Relaxed structures: In0.1875Ga0.8125As0.6875Sb0.3125/In0.125Al0.875As0.6875Sb0.3125 on InP(001)

Each layer is strained to the substrate's lattice, and an alloy is one quasirandom cell.

A superlattice of the two layers (Al21As36Ga20In7Sb12), relaxed in r2SCAN:
96
Lattice="8.3226 0 0 0 8.3226 0 0 0 35.1475" pbc="T T T"
In 0.09 8.218 0.72
Ga 4.079 8.311 0.693
Ga 0.004 4.234 0.813
Ga 4.148 4.181 0.764
As 2.107 4.186 2.199
As 6.209 4.181 2.19
As 2.185 8.311 2.263
Sb 6.151 8.32 2.281
Ga 2.122 2.102 3.615
Ga 2.135 6.233 3.63
Ga 6.206 2.206 3.706
Ga 6.195 6.129 3.694
As 0.029 2.175 4.987
As 0.011 6.159 4.955
As 4.133 2.094 5.131
As 4.154 6.226 5.095
Ga 0.071 4.186 6.417
Ga 4.074 4.194 6.475
Ga 4.17 8.277 6.545
In 8.298 8.311 6.485
As 2.061 4.272 7.858
Sb 6.241 4.169 7.969
As 2.147 8.203 7.969
As 6.167 8.296 8.064
In 2.113 2.12 9.335
Ga 2.031 6.189 9.428
Ga 6.19 2.002 9.471
Ga 6.299 6.296 9.55
As 0.039 6.154 10.931
Sb 8.269 2.161 11.015
Sb 4.19 2.085 11.149
Sb 4.125 6.237 11.058
In 0.114 8.212 12.548
Ga 8.315 4.262 12.583
Ga 4.179 4.191 12.696
Ga 4.05 8.299 12.676
As 2.076 4.187 14.031
As 6.258 4.207 14.068
As 2.138 8.31 14.198
Sb 6.192 8.296 14.16
Ga 2.093 2.137 15.494
Ga 6.242 2.205 15.55
Ga 2.106 6.195 15.519
Ga 6.232 6.131 15.608
As 0.021 2.203 16.891
As 0.029 6.13 16.902
As 4.151 2.121 16.958
As 4.146 6.203 16.965
Al 4.157 8.303 18.317
In 0.015 0.006 18.353
Al 0.026 4.167 18.382
Al 4.149 4.178 18.367
As 6.235 4.182 19.738
As 2.101 4.186 19.769
As 2.204 8.295 19.84
As 6.131 8.299 19.802
Al 2.193 2.107 21.115
Al 6.15 2.091 21.097
Al 2.112 6.209 21.235
Al 6.222 6.227 21.194
Sb 0.008 2.087 22.59
As 4.175 2.115 22.567
As 4.186 6.212 22.638
As 8.309 6.209 22.604
Al 4.155 0.035 23.938
Al 4.244 4.128 24.032
Al 8.24 4.24 24.14
Al 0.027 8.213 24.053
As 6.2 4.06 25.537
Sb 2.127 0.015 25.647
Sb 6.218 0.105 25.556
Sb 2.127 4.164 25.624
In 6.114 6.156 27.106
Al 6.224 2.193 27.184
Al 2.233 6.239 27.225
Al 2.092 2.109 27.285
As 8.293 2.203 28.611
As 4.183 2.093 28.676
Sb 0.06 6.151 28.683
As 4.106 6.245 28.783
Al 4.164 0.015 30.132
Al 4.152 4.154 30.101
In 8.3 0.114 30.223
Al 8.317 4.055 30.24
As 2.133 4.135 31.537
As 6.176 4.15 31.556
As 2.205 0.01 31.657
As 6.098 -0.001 31.678
Al 2.232 2.119 32.96
Al 6.07 2.108 32.981
Al 2.115 6.186 32.978
Al 6.192 6.201 33.016
Sb 0.002 2.179 34.347
As 0.009 6.111 34.326
As 4.136 6.214 34.446
As 4.136 2.111 34.505
